Relaxed structures from a DFT study of these cases:
- C in place of one Ti atom 1.0 Å below the Si-terminated C49-TiSi2(021) surface; axes a < c < b
- C in place of one Ti atom 1.3 Å below the Si-terminated C49-TiSi2(021) surface; axes a < c < b
- C in place of one Ti atom 4.2 Å below the Si-terminated C49-TiSi2(021) surface; axes a < c < b
- C in place of one Ti atom 4.5 Å below the Si-terminated C49-TiSi2(021) surface; axes a < c < b

They can include metastable forms, forms that only their symmetry keeps from distorting, and reference structures, such as a clean host or a free molecule. Many lattices were held, and may come from another functional. Learned potentials proposed many of the starting structures, and made any amorphous part.

A slab (1 C, 48 Si and 23 Ti atoms), relaxed in rev-vdW-DF2 with the first 24 atoms held:
72
Lattice="9.3262 0 0 -3.2944 8.7249 0 0 0 25.3" pbc="T T F"
Si 5.663 0.383 5.5
Si 7.674 3.291 5.5
Si 0.358 6.2 5.5
Si 3.088 2.163 5.871
Si 5.099 5.072 5.871
Si -2.217 7.98 5.871
Ti 8.273 0.728 6.526
Ti 0.958 3.636 6.526
Ti 2.968 6.545 6.526
Ti 5.544 2.615 6.798
Ti -1.771 5.523 6.798
Ti 0.239 8.431 6.798
Si 1.403 1.179 7.454
Si 3.414 4.087 7.454
Si 5.425 6.996 7.454
Si 6.144 0.051 7.824
Si 8.154 2.959 7.824
Si 0.839 5.868 7.824
Si 4.296 1.328 8.66
Si 6.307 4.237 8.66
Si -1.009 7.145 8.66
Si 9.037 0.2 9.031
Si 1.721 3.109 9.031
Si 3.732 6.017 9.031
Ti 6.916 1.667 9.694
Ti -0.403 4.577 9.7
Ti 1.61 7.483 9.694
Ti 2.177 0.645 10.009
Ti 4.187 3.552 10.009
Ti 6.196 6.462 10.011
Si 0.046 2.116 10.636
Si 2.058 5.026 10.636
Si 4.066 7.935 10.639
Si 4.79 0.987 10.993
Si 6.789 3.9 10.987
Si -0.524 6.813 10.987
Si 2.955 2.255 11.861
Si 4.967 5.161 11.877
Si -2.347 8.071 11.877
Si 7.674 1.148 12.218
Si 0.352 4.055 12.227
Si 2.363 6.957 12.218
Ti -1.774 5.525 12.833
Ti 5.561 2.594 12.855
Ti 0.264 8.423 12.855
Ti 0.811 1.584 13.137
Ti 2.826 4.499 13.137
Ti 4.84 7.399 13.147
Si 7.998 3.078 13.816
Si 0.672 5.972 13.815
Si 6.039 0.123 13.876
Si 3.505 1.875 14.19
Si 5.494 4.807 14.221
Si -1.83 7.703 14.221
Si 8.893 0.273 15.007
Si 1.65 3.157 14.97
Si 3.612 6.126 15.006
Si 6.313 2.052 15.484
Si -1.08 5.045 15.506
Si 1.037 7.911 15.484
Ti 2.171 0.662 15.952
Ti 4.169 3.551 15.952
Ti 6.055 6.559 16.1
Ti -0.5 2.555 16.255
Ti 1.454 5.382 16.255
Si 6.642 3.948 16.987
Si -0.621 6.933 16.987
Si 4.66 1.076 17.06
Si 1.904 2.981 17.288
Si 8.538 0.356 17.413
Si 3.411 6.424 17.413
C 4.921 7.343 17.619

A slab (1 C, 48 Si and 23 Ti atoms), relaxed in rev-vdW-DF2 with the first 24 atoms held:
72
Lattice="9.3262 0 0 -3.2944 8.7249 0 0 0 25.3" pbc="T T F"
Si 5.663 0.383 5.5
Si 7.674 3.291 5.5
Si 0.358 6.2 5.5
Si 3.088 2.163 5.871
Si 5.099 5.072 5.871
Si -2.217 7.98 5.871
Ti 8.273 0.728 6.526
Ti 0.958 3.636 6.526
Ti 2.968 6.545 6.526
Ti 5.544 2.615 6.798
Ti -1.771 5.523 6.798
Ti 0.239 8.431 6.798
Si 1.403 1.179 7.454
Si 3.414 4.087 7.454
Si 5.425 6.996 7.454
Si 6.144 0.051 7.824
Si 8.154 2.959 7.824
Si 0.839 5.868 7.824
Si 4.296 1.328 8.66
Si 6.307 4.237 8.66
Si -1.009 7.145 8.66
Si 9.037 0.2 9.031
Si 1.721 3.109 9.031
Si 3.732 6.017 9.031
Ti 6.908 1.671 9.684
Ti -0.403 4.581 9.703
Ti 1.607 7.485 9.698
Ti 2.183 0.652 10.006
Ti 4.185 3.543 10.012
Ti 6.194 6.463 9.998
Si 0.03 2.115 10.641
Si 4.052 7.937 10.621
Si 2.056 5.035 10.651
Si 4.786 0.979 11.009
Si 6.784 3.893 10.985
Si -0.512 6.824 10.99
Si 4.944 5.159 11.838
Si -2.347 8.092 11.818
Si 2.95 2.251 11.887
Si 7.645 1.133 12.199
Si 0.357 4.044 12.217
Si 2.373 6.99 12.252
Ti -1.757 5.519 12.822
Ti 5.527 2.6 12.861
Ti 0.253 8.43 12.909
Ti 4.87 7.397 13.048
Ti 0.791 1.578 13.144
Ti 2.816 4.509 13.156
Si 7.96 3.029 13.809
Si 0.66 5.985 13.802
Si 5.521 4.81 14.143
Si -1.934 7.75 14.132
Si 2.793 8.692 14.188
Si 3.448 1.908 14.254
Si 8.717 0.243 14.95
Si 1.578 3.191 14.991
Si 3.686 6.202 15.008
Si 6.221 2.137 15.427
Si -1.029 4.973 15.405
Si 0.702 7.906 15.543
Ti 4.178 3.727 15.938
Ti 6.164 6.485 15.935
C 2.508 7.52 15.853
Ti 1.951 0.603 16.001
Ti 1.478 5.463 16.225
Ti -0.528 2.482 16.268
Si 6.716 3.958 16.995
Si -0.742 6.711 17.076
Si 8.846 0.07 17.273
Si 4.008 1.518 17.274
Si 1.957 3.021 17.333
Si 3.708 7.067 17.281

A slab (1 C, 48 Si and 23 Ti atoms), relaxed in rev-vdW-DF2 with the first 24 atoms held:
72
Lattice="9.3262 0 0 -3.2944 8.7249 0 0 0 25.3" pbc="T T F"
Si 5.663 0.383 5.5
Si 7.674 3.291 5.5
Si 0.358 6.2 5.5
Si 3.088 2.163 5.871
Si 5.099 5.072 5.871
Si -2.217 7.98 5.871
Ti 8.273 0.728 6.526
Ti 0.958 3.636 6.526
Ti 2.968 6.545 6.526
Ti 5.544 2.615 6.798
Ti -1.771 5.523 6.798
Ti 0.239 8.431 6.798
Si 1.403 1.179 7.454
Si 3.414 4.087 7.454
Si 5.425 6.996 7.454
Si 6.144 0.051 7.824
Si 8.154 2.959 7.824
Si 0.839 5.868 7.824
Si 4.296 1.328 8.66
Si 6.307 4.237 8.66
Si -1.009 7.145 8.66
Si 9.037 0.2 9.031
Si 1.721 3.109 9.031
Si 3.732 6.017 9.031
Ti 6.91 1.674 9.695
Ti -0.401 4.578 9.705
Ti 1.606 7.484 9.696
Ti 2.173 0.649 10.013
Ti 4.188 3.552 10.011
Ti 6.191 6.464 10.007
Si 0.048 2.118 10.631
Si 2.063 5.025 10.634
Si 4.062 7.936 10.623
Si 4.778 0.993 10.996
Si 6.792 3.911 10.996
Si -0.53 6.812 10.992
Si 2.934 2.267 11.861
Si 4.958 5.167 11.867
Si -2.371 8.081 11.857
Si 7.666 1.156 12.197
Si 0.367 4.044 12.222
Si 2.371 6.952 12.219
Ti 5.561 2.606 12.865
Ti -1.769 5.542 12.859
Ti 0.239 8.418 12.854
Ti 4.822 7.393 13.113
Ti 0.788 1.581 13.156
Ti 2.848 4.502 13.154
Si 6.032 0.129 13.82
Si 8.019 3.089 13.804
Si 0.709 5.947 13.796
Si 3.477 1.878 14.179
Si 5.444 4.85 14.208
Si -1.983 7.82 14.188
Si 1.658 3.159 14.992
Si 8.412 0.277 15.109
Si 3.78 6.162 15.35
Si 6.352 2.087 15.437
Si 0.909 7.877 15.362
Si -0.991 4.994 15.473
Ti 2.163 0.625 16.016
Ti 4.204 3.507 15.981
Ti 6.252 6.478 15.984
Ti -0.466 2.539 16.268
Ti 1.497 5.43 16.258
C 4.533 7.676 16.603
Si 4.705 0.968 16.935
Si 6.727 3.952 16.99
Si -0.597 6.861 17.004
Si 2.704 7.608 17.166
Si 1.924 3.066 17.316
Si 9.15 0.121 17.372

A slab (1 C, 48 Si and 23 Ti atoms), relaxed in rev-vdW-DF2 with the first 24 atoms held:
72
Lattice="9.3262 0 0 -3.2944 8.7249 0 0 0 25.3" pbc="T T F"
Si 5.663 0.383 5.5
Si 7.674 3.291 5.5
Si 0.358 6.2 5.5
Si 3.088 2.163 5.871
Si 5.099 5.072 5.871
Si -2.217 7.98 5.871
Ti 8.273 0.728 6.526
Ti 0.958 3.636 6.526
Ti 2.968 6.545 6.526
Ti 5.544 2.615 6.798
Ti -1.771 5.523 6.798
Ti 0.239 8.431 6.798
Si 1.403 1.179 7.454
Si 3.414 4.087 7.454
Si 5.425 6.996 7.454
Si 6.144 0.051 7.824
Si 8.154 2.959 7.824
Si 0.839 5.868 7.824
Si 4.296 1.328 8.66
Si 6.307 4.237 8.66
Si -1.009 7.145 8.66
Si 9.037 0.2 9.031
Si 1.721 3.109 9.031
Si 3.732 6.017 9.031
Ti 6.912 1.668 9.693
Ti -0.405 4.578 9.696
Ti 1.608 7.486 9.693
Ti 2.17 0.638 10.003
Ti 4.191 3.561 10.003
Ti 6.197 6.462 10.024
Si 0.051 2.111 10.625
Si 2.064 5.024 10.625
Si 4.073 7.93 10.64
Si 4.783 0.992 10.992
Si 6.783 3.906 10.984
Si -0.532 6.816 10.984
Si 2.944 2.263 11.841
Si 4.995 5.142 11.946
Si -2.319 8.053 11.946
Si 7.676 1.161 12.213
Si 0.357 4.052 12.198
Si 2.352 6.95 12.213
Ti 5.534 2.636 12.84
Ti -1.762 5.516 12.844
Ti 0.215 8.433 12.84
Ti 0.808 1.613 13.118
Ti 2.798 4.491 13.118
Ti 4.825 7.41 13.154
Si 5.983 0.162 13.753
Si 8.016 3.074 13.799
Si 0.682 5.956 13.799
Si 3.45 1.913 14.17
Si 5.646 4.876 14.387
Si -1.841 7.536 14.387
Si 8.981 0.243 14.989
Si 1.588 3.2 14.979
Si 3.671 6.053 14.989
Si 6.295 2.081 15.382
Si 1.004 7.917 15.382
Si -1.133 5.082 15.515
Ti 2.148 0.682 15.98
Ti 4.142 3.566 15.981
Ti 3.493 8.331 16.209
Ti -0.548 2.478 16.263
Ti 1.509 5.453 16.263
Si 4.662 1.075 16.951
Si 6.622 3.806 17
Si -0.495 7.002 17
Si 1.823 3.038 17.292
Si 9.171 0.111 17.414
Si 3.862 5.922 17.414
C 4.835 7.403 17.521

A slab (1 C, 48 Si and 23 Ti atoms), relaxed in rev-vdW-DF2 with the first 24 atoms held:
72
Lattice="9.3262 0 0 -3.2944 8.7249 0 0 0 25.3" pbc="T T F"
Si 5.663 0.383 5.5
Si 7.674 3.291 5.5
Si 0.358 6.2 5.5
Si 3.088 2.163 5.871
Si 5.099 5.072 5.871
Si -2.217 7.98 5.871
Ti 8.273 0.728 6.526
Ti 0.958 3.636 6.526
Ti 2.968 6.545 6.526
Ti 5.544 2.615 6.798
Ti -1.771 5.523 6.798
Ti 0.239 8.431 6.798
Si 1.403 1.179 7.454
Si 3.414 4.087 7.454
Si 5.425 6.996 7.454
Si 6.144 0.051 7.824
Si 8.154 2.959 7.824
Si 0.839 5.868 7.824
Si 4.296 1.328 8.66
Si 6.307 4.237 8.66
Si -1.009 7.145 8.66
Si 9.037 0.2 9.031
Si 1.721 3.109 9.031
Si 3.732 6.017 9.031
Ti 6.911 1.67 9.696
Ti -0.403 4.577 9.705
Ti 1.604 7.491 9.698
Ti 2.174 0.642 10.003
Ti 4.19 3.56 10.006
Ti 6.192 6.459 10.016
Si 0.055 2.107 10.631
Si 2.062 5.027 10.621
Si 4.069 7.928 10.624
Si 4.773 0.995 11.001
Si 6.79 3.91 10.985
Si -0.525 6.816 10.994
Si 2.942 2.275 11.842
Si 5.002 5.131 11.941
Si -2.331 8.052 11.898
Si 7.662 1.144 12.2
Si 0.362 4.059 12.207
Si 2.338 6.961 12.209
Ti 5.565 2.633 12.846
Ti -1.764 5.538 12.855
Ti 0.173 8.444 12.887
Ti 0.819 1.573 13.141
Ti 2.801 4.511 13.114
Ti 4.817 7.395 13.114
Si 5.955 0.146 13.774
Si 8.02 3.052 13.787
Si 0.677 5.985 13.793
Si 3.49 1.971 14.156
Si 5.656 4.881 14.388
Si -2.032 7.616 14.388
Si 8.677 0.385 14.872
Si 1.593 3.232 14.965
Si 3.689 6.062 14.995
Si 6.275 2.059 15.421
Si -1.07 4.969 15.392
Si 0.981 7.928 15.407
Ti 2.164 0.785 15.929
Ti 4.127 3.625 16.016
Ti 1.416 5.461 16.213
Ti -0.533 2.495 16.251
Ti 3.393 8.292 16.269
C -2.047 7.692 16.507
Si 4.65 1.071 17.002
Si 6.621 3.826 16.997
Si -0.546 6.835 17.117
Si 5.797 8.543 17.201
Si 1.806 3.068 17.294
Si 3.847 5.967 17.313

A slab (1 C, 48 Si and 23 Ti atoms), relaxed in rev-vdW-DF2 with the first 24 atoms held:
72
Lattice="9.3262 0 0 -3.2944 8.7249 0 0 0 25.3" pbc="T T F"
Si 5.663 0.383 5.5
Si 7.674 3.291 5.5
Si 0.358 6.2 5.5
Si 3.088 2.163 5.871
Si 5.099 5.072 5.871
Si -2.217 7.98 5.871
Ti 8.273 0.728 6.526
Ti 0.958 3.636 6.526
Ti 2.968 6.545 6.526
Ti 5.544 2.615 6.798
Ti -1.771 5.523 6.798
Ti 0.239 8.431 6.798
Si 1.403 1.179 7.454
Si 3.414 4.087 7.454
Si 5.425 6.996 7.454
Si 6.144 0.051 7.824
Si 8.154 2.959 7.824
Si 0.839 5.868 7.824
Si 4.296 1.328 8.66
Si 6.307 4.237 8.66
Si -1.009 7.145 8.66
Si 9.037 0.2 9.031
Si 1.721 3.109 9.031
Si 3.732 6.017 9.031
Ti 6.911 1.668 9.695
Ti -0.405 4.577 9.699
Ti 1.611 7.485 9.695
Ti 2.173 0.642 10.003
Ti 4.185 3.552 10.002
Ti 6.2 6.467 10.021
Si 0.051 2.11 10.631
Si 2.061 5.024 10.631
Si 4.075 7.935 10.634
Si 4.782 0.991 10.993
Si 6.786 3.897 10.985
Si -0.523 6.815 10.984
Si 2.946 2.26 11.853
Si 4.972 5.149 11.889
Si -2.307 8.054 11.946
Si 7.679 1.159 12.218
Si 0.352 4.046 12.21
Si 2.364 6.963 12.216
Ti 5.531 2.623 12.843
Ti -1.764 5.52 12.838
Ti 0.233 8.428 12.843
Ti 0.803 1.611 13.136
Ti 2.803 4.499 13.139
Ti 4.835 7.415 13.131
Si 6.011 0.169 13.791
Si 7.99 3.077 13.826
Si 0.691 5.961 13.8
Si 3.457 1.895 14.182
Si 5.515 4.889 14.231
Si -1.821 7.549 14.375
Si 8.994 0.224 14.999
Si 1.6 3.193 14.993
Si 3.649 6.11 15.025
Si 6.298 2.096 15.442
Si -1.065 5.078 15.442
Si 1.037 7.916 15.401
Ti 2.131 0.695 16.017
Ti 4.161 3.573 16.014
Ti 1.476 5.45 16.249
Ti -0.556 2.552 16.269
Ti 3.516 8.35 16.281
Si 4.67 1.02 16.981
Si -0.546 7.013 16.982
Si 6.77 3.889 17.185
Si 9.142 0.082 17.313
Si 1.811 3.077 17.315
C 5.206 4.687 17.425
Si 3.97 5.991 17.445

A slab (1 C, 48 Si and 23 Ti atoms), relaxed in rev-vdW-DF2 with the first 24 atoms held:
72
Lattice="9.3262 0 0 -3.2944 8.7249 0 0 0 25.3" pbc="T T F"
Si 5.663 0.383 5.5
Si 7.674 3.291 5.5
Si 0.358 6.2 5.5
Si 3.088 2.163 5.871
Si 5.099 5.072 5.871
Si -2.217 7.98 5.871
Ti 8.273 0.728 6.526
Ti 0.958 3.636 6.526
Ti 2.968 6.545 6.526
Ti 5.544 2.615 6.798
Ti -1.771 5.523 6.798
Ti 0.239 8.431 6.798
Si 1.403 1.179 7.454
Si 3.414 4.087 7.454
Si 5.425 6.996 7.454
Si 6.144 0.051 7.824
Si 8.154 2.959 7.824
Si 0.839 5.868 7.824
Si 4.296 1.328 8.66
Si 6.307 4.237 8.66
Si -1.009 7.145 8.66
Si 9.037 0.2 9.031
Si 1.721 3.109 9.031
Si 3.732 6.017 9.031
Ti 6.92 1.669 9.692
Ti -0.422 4.59 9.697
Ti 1.61 7.478 9.692
Ti 2.172 0.639 10.024
Ti 4.19 3.559 10.024
Ti 6.196 6.462 9.991
Si 0.054 2.133 10.62
Si 2.045 5.013 10.62
Si 4.105 7.908 10.726
Si 4.792 0.986 10.977
Si 6.731 3.924 10.989
Si -0.566 6.858 10.989
Si 2.977 2.24 11.873
Si 4.946 5.339 11.926
Si -2.521 8.028 11.926
Si 7.722 1.163 12.183
Si 0.352 4.055 12.213
Si 2.367 6.907 12.183
Ti -1.748 5.507 12.828
Ti 5.587 2.572 12.873
Ti 0.294 8.406 12.873
Ti 0.835 1.581 13.123
Ti 2.837 4.477 13.123
Si 5.961 0.178 13.79
Si 8.014 3.044 13.821
Si 0.71 5.969 13.821
Si 3.498 1.88 14.215
Si 5.554 4.798 14.198
Si -1.8 7.651 14.198
C 4.051 7.945 14.562
Si 8.896 0.178 14.898
Si 3.703 6.156 14.898
Si 1.644 3.162 14.987
Si -0.976 4.973 15.441
Si 6.277 2.123 15.53
Si 0.958 7.918 15.53
Ti 2.108 0.652 15.983
Ti 4.155 3.614 15.983
Ti 6.227 6.441 16.126
Ti -0.509 2.464 16.258
Ti 1.536 5.422 16.258
Ti 3.463 8.351 16.502
Si 4.605 1.114 17.033
Si 6.77 3.981 17.028
Si -0.606 6.801 17.028
Si 9.184 0.113 17.289
Si 1.864 3.009 17.295
Si 3.865 5.91 17.289

A slab (1 C, 48 Si and 23 Ti atoms), relaxed in rev-vdW-DF2 with the first 24 atoms held:
72
Lattice="9.3262 0 0 -3.2944 8.7249 0 0 0 25.3" pbc="T T F"
Si 5.663 0.383 5.5
Si 7.674 3.291 5.5
Si 0.358 6.2 5.5
Si 3.088 2.163 5.871
Si 5.099 5.072 5.871
Si -2.217 7.98 5.871
Ti 8.273 0.728 6.526
Ti 0.958 3.636 6.526
Ti 2.968 6.545 6.526
Ti 5.544 2.615 6.798
Ti -1.771 5.523 6.798
Ti 0.239 8.431 6.798
Si 1.403 1.179 7.454
Si 3.414 4.087 7.454
Si 5.425 6.996 7.454
Si 6.144 0.051 7.824
Si 8.154 2.959 7.824
Si 0.839 5.868 7.824
Si 4.296 1.328 8.66
Si 6.307 4.237 8.66
Si -1.009 7.145 8.66
Si 9.037 0.2 9.031
Si 1.721 3.109 9.031
Si 3.732 6.017 9.031
Ti 6.89 1.678 9.693
Ti -0.42 4.595 9.693
Ti 1.607 7.486 9.669
Ti 2.18 0.642 9.993
Ti 4.175 3.564 9.986
Ti 6.183 6.468 9.987
Si 0.039 2.122 10.622
Si 2.048 5.034 10.612
Si 4.056 7.939 10.612
Si 6.763 3.921 10.967
Si 4.734 0.895 11.065
Si -0.449 6.889 11.064
Si 2.957 2.243 11.834
Si 4.919 5.195 11.838
Si -2.338 8.075 11.834
Si 7.673 1.16 12.211
Si 0.342 4.046 12.211
Si 2.238 7.049 12.216
Ti 5.531 2.643 12.805
Ti -1.802 5.526 12.805
Ti 2.79 4.497 13.105
Ti 4.82 7.435 13.105
Ti 0.809 1.59 13.158
Si 5.956 0.206 13.737
Si 0.627 5.989 13.737
Si 7.988 3.075 13.803
Si 3.496 1.89 14.174
Si 5.459 4.823 14.188
Si -1.816 7.695 14.174
C 2.788 0.222 14.483
Si 3.596 6.111 14.934
Si 8.881 0.269 15.015
Si 1.601 3.231 15.015
Si 6.217 2.157 15.45
Si -1.105 5.056 15.45
Si 0.841 8.016 15.551
Ti 4.072 3.645 16.001
Ti 6.071 6.536 16.001
Ti 1.386 5.526 16.18
Ti 3.362 8.385 16.18
Ti 1.993 0.772 16.332
Ti -0.599 2.563 16.265
Si 6.64 4.006 17.016
Si 4.684 1.153 17.087
Si -0.708 6.844 17.088
Si 3.73 6.019 17.267
Si 8.944 0.154 17.352
Si 1.732 3.212 17.352

A slab (1 C, 48 Si and 23 Ti atoms), relaxed in rev-vdW-DF2 with the first 24 atoms held:
72
Lattice="9.3262 0 0 -3.2944 8.7249 0 0 0 25.3" pbc="T T F"
Si 5.663 0.383 5.5
Si 7.674 3.291 5.5
Si 0.358 6.2 5.5
Si 3.088 2.163 5.871
Si 5.099 5.072 5.871
Si -2.217 7.98 5.871
Ti 8.273 0.728 6.526
Ti 0.958 3.636 6.526
Ti 2.968 6.545 6.526
Ti 5.544 2.615 6.798
Ti -1.771 5.523 6.798
Ti 0.239 8.431 6.798
Si 1.403 1.179 7.454
Si 3.414 4.087 7.454
Si 5.425 6.996 7.454
Si 6.144 0.051 7.824
Si 8.154 2.959 7.824
Si 0.839 5.868 7.824
Si 4.296 1.328 8.66
Si 6.307 4.237 8.66
Si -1.009 7.145 8.66
Si 9.037 0.2 9.031
Si 1.721 3.109 9.031
Si 3.732 6.017 9.031
Ti 1.635 7.466 9.584
Ti 6.882 1.675 9.698
Ti -0.42 4.603 9.698
Ti 2.158 0.657 10.037
Ti 4.157 3.554 10.015
Ti 6.186 6.489 10.014
Si 0.024 2.132 10.632
Si 2.037 5.035 10.625
Si 4.051 7.949 10.625
Si 6.752 3.929 10.992
Si 4.743 1.016 11.078
Si -0.559 6.837 11.078
C 0.802 8.042 11.434
Si 2.907 2.317 11.932
Si 4.912 5.201 11.867
Si -2.424 8.096 11.932
Si 7.632 1.179 12.225
Si 0.31 4.077 12.225
Si 2.204 7.073 12.301
Ti 5.507 2.668 12.881
Ti -1.835 5.539 12.881
Ti 0.78 1.61 13.14
Ti 2.739 4.597 13.124
Ti 4.71 7.448 13.124
Si 7.988 3.075 13.832
Si 5.967 0.261 13.866
Si 0.579 5.959 13.867
Si 3.501 1.718 14.178
Si 5.446 4.832 14.223
Si -1.655 7.751 14.178
Si 8.965 0.233 14.981
Si 1.665 3.164 14.981
Si 3.594 6.112 15.02
Si 6.264 2.15 15.536
Si -1.083 5.014 15.536
Si 0.941 7.947 15.457
Ti 2.1 0.697 16.034
Ti 4.092 3.599 15.991
Ti 6.121 6.535 15.991
Ti -0.531 2.517 16.275
Ti 1.445 5.448 16.295
Ti 3.456 8.357 16.294
Si 4.647 1.06 17.054
Si 6.658 3.994 17.086
Si -0.633 6.912 17.054
Si 9.122 0.123 17.304
Si 1.823 3.056 17.304
Si 3.833 5.948 17.33
